Relaxed structures: amorphous Ta44Zr37Hf19 oxide

A learned potential made each cell by melting and quenching, and DFT then relaxed it at 0 K.

A cell of the glass, with its volume free (Hf6O71Ta14Zr12), relaxed in r2SCAN+rVV10:
103
Lattice="10.9772 0 0 0 10.9772 0 0 0 10.9772" pbc="T T T"
O 10.305 2.536 0.042
O 1.512 4.107 0.022
Ta 8.993 10.486 0.338
Zr 6.513 2.94 0.575
O 10.748 10.117 0.572
O 4.54 3.265 0.848
O 2.709 8.805 0.839
Zr 1.805 10.654 0.952
O 2.232 1.81 1.1
O 8.43 1.185 1.163
O 8.312 6.375 1.299
O 5.331 6.921 1.514
O 8.341 9.281 1.533
Ta 6.947 7.89 1.642
O 8.084 3.761 1.721
O 1.668 6.018 1.694
Ta 9.617 2.61 1.875
O 5.778 9.431 1.948
Zr 3.424 7.195 1.956
Ta 3.9 2.146 2.2
O 3.722 0.189 2.338
O 5.887 1.915 2.523
O 10.393 4.333 2.631
O 10.883 1.722 2.916
O 1.052 10.353 2.856
Zr 8.262 5.38 3.162
Ta 0.654 5.712 3.299
O 3.425 8.711 3.418
O 7.452 7.409 3.47
O 3.686 3.31 3.631
O 6.395 4.847 3.568
O 10.034 6.692 3.559
Ta 4.903 9.947 3.551
O 3.743 6.094 3.667
O 8.528 2.386 3.82
O 1.322 7.542 3.792
O 6.885 10.452 4.135
Ta 0.674 0.537 4.247
Zr 6.664 1.444 4.392
O 2.196 1.374 4.737
Hf 4.853 4.659 4.716
O 4.72 0.506 4.767
O 5.372 8.546 4.835
O 1.405 5.263 4.948
Zr 10.645 8.212 4.958
O 9.288 9.686 4.978
O 8.828 4.716 5.092
Zr 2.992 7.436 5.106
Hf 7.366 8.659 5.264
O 10.19 1.014 5.545
O 0.942 9.97 5.459
O 5.439 2.775 5.554
Ta 9.27 2.87 5.594
O 8.994 7.394 5.806
O 0.06 3.281 5.917
Hf 3.686 1.679 6.144
O 7.772 1.671 6.22
O 3.978 5.975 6.192
O 6.461 4.873 6.328
O 1.108 7.645 6.448
O 3.371 8.913 6.464
O 2.896 3.419 6.58
Zr 1.263 4.487 6.936
Hf 8.407 5.846 6.945
O 6.753 7.399 6.95
O 7.559 9.81 7.033
Zr 9.316 10.768 6.992
Ta 1.84 9.651 7.181
O 10.446 5.711 7.321
O 2.665 0.35 7.408
O 8.741 3.674 7.42
Zr 6.518 3.131 7.592
O 5.234 1.408 7.673
O 10.701 9.404 7.682
Zr 5.256 5.918 7.775
O 9.601 1.244 8.366
O 5.021 4.059 8.415
Hf 10.936 7.369 8.363
O 7.192 5.455 8.597
O 1.704 5.798 8.61
O 0.535 3.165 8.662
O 8.862 7.312 8.665
Hf 6.973 8.633 8.671
O 2.001 8.635 8.846
O 5.119 7.475 9.002
O 5.332 9.883 9.025
Ta 9.514 2.942 9.212
Ta 4.645 0.704 9.38
O 3.302 2.164 9.436
O 7.625 2.727 9.576
O 8.296 10.003 9.647
Zr 3.698 8.637 9.941
O 9.458 4.802 9.951
O 1.071 0.602 10.124
Ta 1.611 2.344 10.146
Ta 7.993 5.932 10.333
O 0.148 7.04 10.358
O 3.391 10.628 10.394
Ta 1.613 5.879 10.527
O 7.129 7.756 10.594
O 5.827 1.19 10.651
O 3.307 6.666 10.753
O 6.615 4.845 10.925

A cell of the glass, with its volume free (Hf6O69Ta14Zr11), relaxed in r2SCAN+rVV10:
100
Lattice="11.0692 0 0 0 11.0692 0 0 0 11.0692" pbc="T T T"
O 0.973 8.61 0.012
Hf 7.839 1.773 0.15
O 9.556 2.816 0.148
O 3.77 0.309 0.329
Ta 4.431 6.144 0.343
O 4.157 8.138 0.307
O 7.716 5.166 0.444
Ta 0.161 10.403 0.572
O 7.014 11.017 0.556
O 0.682 4.496 0.723
O 7.969 8.645 0.675
Zr 0.65 6.652 0.939
O 2.724 2.51 1.037
O 2.691 5.837 1.08
O 0.24 1.198 1.183
O 6.575 2.806 1.315
O 1.943 10.387 1.565
O 9.751 6.826 1.662
O 5.433 5.474 1.846
O 8.67 1.112 2.044
Ta 7.055 4.446 2.058
Hf 8.244 10.16 2.17
Hf 3.275 0.844 2.319
Hf 2.129 4.118 2.283
O 10.51 9.775 2.261
Ta 10.228 2.265 2.354
O 9.143 3.915 2.498
O 1.506 7.802 2.569
O 6.386 9.643 2.819
O 0.587 5.482 2.946
O 0.74 2.987 3.231
O 3.492 9.828 3.265
O 3.46 2.871 3.361
Zr 9.631 5.818 3.427
O 4.997 0.845 3.527
Zr 1.286 9.712 3.496
O 7.623 5.603 3.579
O 1.786 0.668 3.723
O 2.98 5.451 3.744
O 6.789 3.151 3.92
O 10.2 1.359 4.096
Ta 1.651 6.653 4.149
Ta 5.095 9.614 4.141
O 8.443 10.145 4.114
Ta 4.995 2.548 4.391
O 10.631 7.217 4.49
O 5.138 7.762 4.621
O 1.911 8.389 5.018
O 0.057 10.052 5.12
Ta 0.854 1.679 5.294
O 9.532 4.578 5.313
O 5.36 4.767 5.261
Hf 7.506 4.312 5.46
Zr 9.297 10.991 5.609
O 0.928 3.475 5.942
O 4.915 10.334 5.873
O 4.635 2.049 6.066
O 1.303 6.136 6.091
O 7.365 6.226 6.073
Ta 5.382 6.498 6.055
Zr 0.027 8.283 6.202
O 2.247 0.835 6.295
O 7.955 1.322 6.305
O 10.701 1.158 6.557
O 9.244 9.13 6.704
Ta 10.845 4.737 6.838
O 3.682 7.24 6.891
O 10.01 6.574 7.039
O 6.261 8.025 7.248
Zr 3.883 0.319 7.304
O 6.998 3.667 7.307
Hf 8.263 7.479 7.527
O 5.279 5.731 7.879
Ta 2.152 6.657 7.94
O 5.739 0.84 8.043
Ta 7.233 1.8 7.969
O 1.107 8.16 7.954
O 9.895 3.816 8.116
O 1.034 5.156 8.397
Zr 4.932 7.966 8.789
O 3.597 9.64 8.782
O 3.46 1.657 8.872
O 8.051 5.988 8.946
Zr 6.386 4.818 9.247
O 8.114 0.608 9.27
O 8.672 8.439 9.31
O 3.211 6.763 9.501
O 6.105 9.47 9.464
O 1.069 2.747 9.737
O 7.078 2.899 9.681
Zr 10.725 4.06 10.095
O 1.42 11.06 10.139
O 5.974 6.779 10.238
Ta 7.714 9.924 10.171
Ta 2.408 1.631 10.347
O 4.697 4.577 10.415
O 10.454 6.204 10.365
Zr 8.595 6.896 10.828
Zr 2.971 9.58 10.793
O 9.513 10.587 10.987

A cell of the glass, with its volume free (Hf6O71Ta14Zr12), relaxed in r2SCAN+rVV10:
103
Lattice="11.0916 0 0 0 11.0916 0 0 0 11.0916" pbc="T T T"
Ta 8.433 8.737 0.15
O 8.305 4.744 0.18
Ta 5.035 8.303 0.755
O 0.104 0.812 0.964
O 9.638 9.882 1.059
O 8.969 7.171 1.155
O 6.85 8.483 1.243
O 5.691 1.675 1.298
O 3.895 3.546 1.251
O 10.363 3.943 1.361
Zr 1.303 2.366 1.474
O 0.993 8.079 1.575
O 4.354 9.833 1.632
Ta 9.247 5.409 1.893
O 4.316 7.079 1.938
O 8.447 0.7 2.417
O 2.993 1.595 2.716
Zr 10.224 11.077 2.668
O 1.8 3.925 2.901
Zr 6.821 1.586 3.02
O 1.462 10.457 2.994
O 7.965 4.935 3.066
O 0.07 1.883 3.187
Ta 3.903 3.336 3.169
O 10.566 5.95 3.255
Zr 3.694 10.753 3.305
O 5.753 3.47 3.427
Ta 1.181 8.607 3.361
O 10.414 9.136 3.614
O 1.951 6.751 3.697
O 5.462 0.445 3.798
Zr 4.281 7.028 3.93
O 3.114 8.848 3.862
Ta 0.978 5.147 4.044
O 3.767 5.001 4.179
O 7.894 2.674 4.4
O 6.144 6.177 4.514
O 10.05 0.207 4.792
O 5.512 8.617 4.794
Ta 7.172 4.361 4.905
O 8.213 9.141 4.853
Ta 11.035 1.824 5.092
O 3.663 2.652 5.076
O 10.898 3.843 5.088
O 1.552 1.193 5.641
O 8.387 5.723 5.617
Hf 7.318 7.519 5.6
O 0.628 8.437 5.588
Ta 9.91 9.393 5.647
O 3.839 10.674 5.692
O 1.785 5.297 5.806
O 3.67 7.158 5.938
O 5.651 4.146 6.233
Hf 3.635 4.544 6.285
Ta 3.43 1.283 6.495
Ta 4.619 8.847 6.482
O 8.001 3.587 6.683
O 10.153 2.136 6.791
Zr 1.692 7.137 6.908
O 9.11 8.065 6.887
Zr 9.92 4.315 7.016
O 10.881 6.129 7.033
O 6.098 7.834 7.153
O 9.985 10.558 7.163
O 5.114 1.665 7.267
O 2.707 3.074 7.325
O 2.929 8.85 7.56
O 7.513 0.859 7.913
Zr 6.554 2.961 7.878
O 3.327 5.714 7.979
O 5.147 10.099 7.999
O 2.667 0.68 8.203
Ta 9.476 1.008 8.315
O 0.247 3.811 8.48
Zr 9.941 7.192 8.576
O 8.95 5.334 8.655
O 0.932 7.596 8.682
O 6.022 4.642 8.918
Zr 1.778 2.509 9.1
O 8.969 2.719 9.138
Ta 6.223 0.066 9.171
O 0.202 1.055 9.193
Hf 3.204 9.998 9.221
O 8.067 7.597 9.649
O 9.156 10.9 9.744
O 6.093 1.99 9.778
O 3.733 3.409 9.755
Hf 4.048 5.41 9.789
Hf 7.29 5.768 9.945
O 4.535 0.195 10.183
O 4.15 8.531 10.192
O 10.282 8.577 10.197
Zr 10.204 4.078 10.284
O 1.624 9.568 10.331
O 6.967 9.948 10.324
O 10.762 6.027 10.424
Zr 10.966 10.584 10.57
O 0.99 3.354 10.811
O 2.563 6.17 10.769
O 5.579 6.443 10.756
Hf 1.088 7.444 10.76
Ta 4.46 2.053 11.044
O 2.595 1.464 11.063

A cell of the glass, with its volume free (Hf6O71Ta14Zr12), relaxed in r2SCAN+rVV10:
103
Lattice="11.2785 0 0 0 11.2785 0 0 0 11.2785" pbc="T T T"
O 11.077 8.575 -0.001
O 7.926 2.005 0.223
Ta 8.072 0.157 0.39
O 0.715 3.62 0.381
Hf -0.001 10.625 0.41
O 5.863 8.569 0.507
O 9.972 6.207 0.566
O 4.138 5.46 0.945
O 5.079 2.857 0.956
O 0.784 0.88 1.499
O 8.699 8.526 1.457
O 9.502 11.174 1.608
Ta 10.464 7.574 1.72
O 6.805 10.824 1.761
Ta 1.012 2.648 1.943
Ta 2.845 6.836 1.873
O 1.013 6.844 1.957
Ta 6.884 8.648 1.992
Ta 4.244 4.068 2.283
O 11.244 9.503 2.259
O 2.839 2.801 2.421
O 6.625 6.821 2.491
O 3.34 8.328 2.856
O 3.073 5.392 3.149
O 0.032 3.158 3.407
Ta 9.956 10.367 3.449
O 9.999 7.308 3.546
O 7.054 1.64 3.601
O 5.581 4.217 3.57
O 5.802 9.164 3.572
O 8.127 9.95 3.681
Ta 6.466 11.173 3.83
O 10.231 0.799 3.932
O 4.525 11.267 4.01
O 8.029 4.857 4.07
Ta 6.632 6.071 4.236
Ta 3.828 9.508 4.39
O 4.858 6.63 4.828
Zr 7.21 3.177 4.923
O 10.561 9.464 5.017
O 2.152 9.917 5.047
O 7.684 7.404 5.118
Hf 10.984 2.133 5.242
O 1.683 1.852 5.284
Hf 9.797 7.585 5.549
O 9.106 3.04 5.711
O 3.958 3.229 5.728
O 6.746 10.852 5.68
Hf 4.031 5.189 5.979
O 4.635 9.104 5.98
O 6.299 4.939 6.069
O 6.372 2.088 6.316
O 2.084 5.618 6.315
O 10.447 5.697 6.319
Hf 6.674 8.798 6.297
O 10.817 0.434 6.352
O 0.385 7.864 6.49
Zr 0.735 9.998 6.604
Ta 2.953 1.907 6.668
O 8.76 8.793 6.906
O 11.096 2.762 7.285
Zr 9.511 4.132 7.442
O 1.845 0.324 7.454
Ta 0.753 6.251 7.459
O 4.311 0.749 7.596
Zr 6.416 0.725 7.641
O 6.276 7.485 7.71
O 4.362 5.447 7.902
O 2.383 3.005 8.012
O 7.554 3.634 8.044
O 6.709 9.913 8.03
O 8.468 0.562 8.138
O 8.58 5.925 8.097
Zr 6.454 5.506 8.207
O 1.903 9.161 8.22
Zr 10.503 1.009 8.323
O 10.719 10.196 8.318
O 11.148 4.877 8.727
Hf 8.766 9.829 8.715
O 2.099 6.389 8.946
O 11.023 7.38 8.95
Zr 2.935 10.869 9.051
O 9.545 2.826 9.333
O 4.309 9.502 9.408
O 6.188 1.771 9.532
Zr 1.052 3.343 9.604
O 5.6 4.158 9.749
Zr 6.03 8.645 9.679
O 0.634 1.457 9.75
O 8.267 8.128 9.769
Ta 7.766 3.176 9.927
Zr 9.404 6.522 9.887
O 5.582 6.661 9.924
Zr 1.367 8.224 9.924
Zr 3.83 5.763 9.972
O 3.552 1.092 10.332
O 3.062 3.82 10.302
O 7.238 10.403 10.348
Ta 4.614 2.594 10.447
O 8.037 4.915 10.444
O 9.686 11.074 10.437
O 1.673 10.2 10.619
O 2.806 7.299 11.22

A cell of the glass, with its volume free (Hf6O71Ta14Zr12), relaxed in r2SCAN+rVV10:
103
Lattice="11.1995 0 0 0 11.1995 0 0 0 11.1995" pbc="T T T"
O 5.106 6.212 0.052
O 1.439 8.441 0.07
O 9.849 4.043 0.339
O 6.743 8.476 0.432
O 3.602 9.935 0.463
O 2.258 2.397 0.645
O 4.697 3.478 0.63
O 8.181 6.327 0.651
Zr 3.187 7.497 0.823
O 7.392 10.914 0.784
O 9.316 8.984 0.905
O 5.127 0.786 1.103
Ta 5.559 9.965 1.128
Hf 1.718 10.322 1.336
Zr 7.003 1.789 1.438
Ta 9.332 10.745 1.734
O 7.574 3.732 1.78
Ta 9.248 4.968 1.848
Zr 6.406 6.844 1.849
Hf 3.888 2.146 1.892
O 4.797 8.252 1.871
O 10.706 6.239 2.086
O 8.718 1.263 2.273
O 11.142 10.795 2.297
O 2.517 6.175 2.374
O 2.014 8.654 2.426
O 2.592 0.543 2.588
O 5.246 5.401 2.69
O 6.018 10.437 2.911
O 5.746 2.494 3
Ta 0.869 7.168 3.022
O 9.97 3.765 3.137
O 7.827 5.718 3.093
O 3.072 3.059 3.529
O 6.818 8.005 3.51
Ta 6.596 4.185 3.574
O 8.759 10.067 3.582
O 10.98 8.437 3.847
Zr 3.426 5.231 4.134
Hf 2.043 1.479 4.323
Ta 6.969 9.577 4.421
O 1.315 6.298 4.638
O 4.152 7.082 4.768
O 9.691 1.111 4.938
O 0.649 2.691 4.916
Ta 10.01 3.044 4.895
O 7.92 3.768 4.895
O 5.25 4.447 4.916
Zr 10.424 10.064 4.944
O 7.003 0.407 5.325
O 1.008 11.023 5.313
O 5.271 9.651 5.477
O 3.255 0.813 5.73
O 10.335 4.791 5.776
O 3.002 4.697 5.991
O 7.802 8.811 6.023
Ta 4.241 8.184 6.229
O 2.534 8.949 6.166
Zr 0.143 6.517 6.364
O 10.797 8.497 6.362
Zr 5.337 0.685 6.474
Hf 8.474 0.947 6.666
O 9.18 2.811 6.768
O 9.547 10.509 6.779
O 5.226 2.537 6.946
Zr 4.763 4.495 6.946
Hf 8.459 4.821 6.936
Ta 2.171 10.721 6.928
O 6.617 5.384 6.972
O 9.382 6.615 7.177
O 4.332 6.66 7.396
Zr 9.006 8.572 7.593
O 3.943 10.944 7.701
O 6.822 0.481 7.932
O 1.11 6.633 8.039
O 1.108 0.612 8.087
O 5.111 8.857 8.097
O 2.202 9.483 8.626
O 9.223 1.053 8.732
O 8.7 4.369 8.847
O 10.868 9.595 8.857
O 5.044 4.939 9.059
Zr 5.48 7.023 9.117
O 7.455 7.301 9.147
O 2.94 3.423 9.389
Hf 0.855 8.035 9.416
O 8.398 9.534 9.431
Ta 10.844 0.165 9.471
Ta 3.997 9.935 9.459
O 0.117 2.225 9.757
Zr 7.559 0.103 9.859
O 3.366 0.62 9.874
O 10.154 7.414 9.878
Zr 9.33 2.984 9.964
Ta 2.056 1.918 10.086
O 3.916 8.068 10.073
O 5.696 10.432 10.224
O 7.597 2.074 10.65
Ta 3.963 4.661 10.589
Ta 8.539 7.876 10.733
O 1.036 0.04 10.819
O 2.536 5.821 10.895
O 9.671 0.222 11.038

A cell of the glass, with its volume free (Hf6O69Ta14Zr11), relaxed in r2SCAN+rVV10:
100
Lattice="10.9199 0 0 0 10.9199 0 0 0 10.9199" pbc="T T T"
O 1.862 10.6 0.188
O 9.997 4.585 0.251
Ta 7.045 9.155 0.319
O 7.368 0.099 0.435
O 2.623 5.774 0.509
O 0.587 8.219 0.523
Ta 10.318 6.493 0.553
O 0.657 2.202 1.008
Ta 6.755 1.777 1.064
O 8.953 2.101 1.056
Zr 2.673 1.433 1.196
Ta 2.369 8.947 1.162
O 4.914 1.262 1.401
O 8.787 6.923 1.408
O 7.018 3.584 1.729
O 10.33 10.666 1.83
Zr 4.4 6.068 1.851
O 0.501 5.972 2.03
O 6.777 8.587 2.049
O 3.666 7.919 2.184
O 3.236 10.435 2.277
Zr 10.182 1.889 2.708
O 6.293 5.945 2.653
O 1.28 8.904 2.793
O 6.766 1.048 3.027
O 3.175 2.093 3.038
O 3.228 5.017 2.986
Ta 7.803 7.316 3.196
Hf 4.765 0.689 3.448
O 0.919 0.747 3.532
Ta 7.274 4.241 3.467
O 9.261 8.58 3.584
Ta 10.632 9.851 3.608
O 0.722 3.335 3.657
Zr 1.402 5.416 3.667
O 8.55 5.62 3.724
O 8.631 2.83 3.765
O 5.454 3.711 3.892
O 9.47 0.44 4.132
O 4.994 9.75 4.129
Zr 3.022 9.048 4.219
O 2.538 7.06 4.515
Ta 1.884 2.025 4.584
O 10.77 6.537 4.654
O 6.821 7.528 4.736
Hf 7.675 1.096 4.898
O 3.066 0.378 5.101
O 0.885 9.527 5.143
O 5.553 1.44 5.307
O 3.402 2.943 5.587
O 7.187 4.01 5.642
O 7.465 10.231 5.574
Ta 5.205 3.652 5.783
O 3.962 8.418 5.949
O 1.611 5.153 5.967
Zr 6.085 8.914 5.993
O 0.943 2.274 6.204
O 4.727 5.367 6.346
Ta 10.833 6.449 6.433
Zr 3.139 6.644 6.482
O 8.224 1.828 6.765
Zr 4.05 1.01 6.927
O 9.635 7.819 6.87
O 10.355 0.202 7.01
O 10.172 4.73 7.092
O 1.351 7.613 7.078
Zr 0.81 9.636 7.209
Zr 8.368 3.858 7.383
O 5.149 10.251 7.354
O 5.421 2.671 7.495
Hf 1.47 3.706 7.53
O 6.905 7.806 7.568
O 2.514 10.421 7.794
O 2.983 2.565 8.084
Ta 9.087 0.778 8.199
O 4.251 7.441 8.325
O 7.316 5.066 8.406
O 2.243 5.515 8.383
O 8.046 10.243 8.554
Zr 8.829 8.213 8.734
Hf 6.062 6.482 8.891
O 10.733 9.281 8.912
O 8.869 2.683 9.032
Hf 4.085 9.692 8.996
O 4.308 0.795 9.192
O 0.561 3.291 9.226
O 4.562 4.761 9.19
Ta 4.509 2.813 9.405
O 9.975 6.76 9.586
O 10.246 0.847 9.815
Ta 3.26 6.29 9.821
O 7.27 7.576 10.044
O 6.177 2.513 10.315
O 2.903 8.273 10.262
O 5.342 9.427 10.498
Ta 10.258 2.84 10.564
O 5.019 6.497 10.791
O 8.959 9.117 10.762
Hf 10.686 10.07 10.823
O 3.323 2.834 10.867
